Relaxed surfaces of LaAgZnAs2 (P2/m)

Miller indices refer to the conventional cell with roughly a = 7.5 Å, b = 4.3 Å, c = 7.0 Å, beta = 90.3°. A slab's termination, or an adsorbate's site, needn't be the most stable one. Unless it was free, the lattice is the bulk crystal's, which may come from another functional.

A (111) slab (8 Ag, 16 As, 8 La and 8 Zn atoms), relaxed in r2SCAN+rVV10:
40
Lattice="8.1761 0 0 2.2381 8.3444 0 0 0 27.4335" pbc="T T F"
As 2.57 8.198 8.349
Ag 2.086 1.673 8.575
As 1.392 4.147 8.56
Zn 3.191 5.836 8.556
La 7.053 2.538 8.859
As 5.558 5.317 8.912
La 8.205 6.752 8.855
As 4.525 0.966 9.071
Ag 3.887 3.455 9.83
Zn 4.938 7.651 9.765
Ag 8.116 0.108 10.994
Zn 9.218 4.212 11.091
As 7.385 2.544 11.823
As 8.583 6.596 11.802
La 4.786 0.972 12.091
La 5.906 5.144 12.062
As 4.429 7.715 12.307
As 3.236 3.714 12.371
Ag 1.519 1.811 13.036
Zn 2.583 6.074 13.037
Zn 6.996 2.609 14.396
Ag 8.059 6.873 14.398
As 5.15 0.969 15.126
As 6.342 4.97 15.063
La 4.793 7.712 15.342
La 3.673 3.539 15.371
As 0.995 2.087 15.632
As 2.194 6.14 15.61
Zn 8.537 4.471 16.343
Ag 7.401 0.231 16.44
Ag 5.692 5.228 17.604
Zn 4.641 1.032 17.669
As 5.054 7.717 18.362
As 4.021 3.366 18.522
La 1.373 1.931 18.578
La 2.526 6.145 18.574
Zn 6.388 2.847 18.877
As 8.186 4.537 18.873
Ag 7.493 7.01 18.859
As 7.008 0.485 19.084

A (20-1) slab (8 Ag, 16 As, 8 La and 8 Zn atoms), relaxed in r2SCAN+rVV10:
40
Lattice="4.289 0 0 0 15.8008 0 0 0 27.6718" pbc="T T F"
As 0 5.744 8.361
Zn 2.144 4.471 8.578
As 2.144 13.792 8.716
Ag 0 12.453 8.75
La 2.144 7.784 8.941
La 0 0.035 8.969
As 0 9.898 9.019
As 2.144 2.115 9.143
Zn 2.144 11.219 9.766
Ag 0 3.385 10.08
Ag 0 6.176 11.018
Zn 2.144 14.168 11.216
As 2.144 7.472 11.943
As 0 15.481 11.902
La 0 9.668 12.081
La 2.144 1.813 12.277
As 2.144 11.799 12.262
As 0 3.973 12.641
Ag 0 13.086 13.148
Zn 2.144 5.253 13.223
Zn 2.144 7.968 14.449
Ag 0 0.135 14.524
As 0 9.248 15.031
As 2.144 1.422 15.41
La 2.144 11.408 15.395
La 0 3.553 15.591
As 2.144 5.749 15.729
As 0 13.541 15.769
Zn 2.144 14.854 16.456
Ag 0 7.045 16.654
Ag 0 9.837 17.592
Zn 2.144 2.002 17.906
As 2.144 11.107 18.529
As 0 3.323 18.652
La 2.144 5.437 18.731
La 0 13.186 18.703
Ag 0 0.768 18.921
As 2.144 15.23 18.955
Zn 2.144 8.75 19.094
As 0 7.477 19.31

A (001) slab (4 Ag, 8 As, 4 La and 4 Zn atoms), relaxed in r2SCAN+rVV10:
20
Lattice="4.289 0 0 0 7.4995 0 0 0 27.7798" pbc="T T F"
Ag 0 2.548 8.121
Zn 2.144 6.337 8.157
As 0 5.107 8.488
As 2.144 1.223 8.627
La 0 0.036 10.432
La 2.144 3.773 10.382
As 0 2.48 12.123
As 2.144 6.353 12.237
Ag 0 4.975 12.932
Zn 2.144 1.3 12.991
Ag 0 2.563 14.848
Zn 2.144 6.238 14.788
As 2.144 1.185 15.543
As 0 5.058 15.657
La 0 0.003 17.347
La 2.144 3.765 17.398
As 2.144 6.315 19.153
As 0 2.432 19.291
Zn 2.144 1.201 19.623
Ag 0 4.99 19.659

A (112) slab (10 Ag, 20 As, 10 La and 10 Zn atoms), relaxed in r2SCAN+rVV10:
50
Lattice="8.6393 0 0 -4.2473 10.1977 0 0 0 26.7063" pbc="T T F"
As 4.421 0.031 7.8
As -0.039 0.094 7.83
Zn 6.489 1.217 8.343
Ag 2.214 1.306 8.259
La -2.083 8.236 8.273
La 2.276 8.184 8.261
As 4.325 6.006 8.471
As 0.11 6.181 8.636
Ag 6.553 4.927 8.986
Zn 2.191 4.965 9.041
As 2.312 2.874 10.332
As 6.487 2.725 10.366
Zn 4.417 4.289 10.606
Ag 0.053 4.202 10.705
La 0.059 0.664 10.819
La 4.363 0.654 10.819
Ag 4.481 7.262 10.84
Zn 0.088 7.307 10.933
As 2.232 8.685 11.232
As -2.008 8.794 11.232
As 4.353 5.475 12.901
As 0.158 5.612 12.911
Zn 2.282 7.009 13.146
Ag -2.119 6.935 13.201
La 2.24 3.407 13.353
La 6.56 3.407 13.353
Ag 2.352 10.076 13.505
Zn -2.049 10.002 13.561
As 4.323 1.202 13.795
As 0.127 1.339 13.806
As 2.241 8.217 15.474
As -1.999 8.326 15.475
Zn 0.145 9.704 15.774
La 4.422 6.15 15.887
La 0.118 6.159 15.888
Ag 4.391 9.749 15.866
Ag 4.428 2.612 16.001
Zn 0.064 2.525 16.1
As 6.633 4.088 16.34
As 2.168 3.939 16.375
Zn 2.29 1.848 17.665
Ag 6.567 1.886 17.721
As 4.371 0.632 18.071
As 0.155 0.808 18.235
Ag 2.267 5.508 18.447
Zn -2.008 5.596 18.364
La -2.043 8.827 18.445
La 2.316 8.775 18.434
As 4.52 6.72 18.877
As 0.06 6.782 18.906
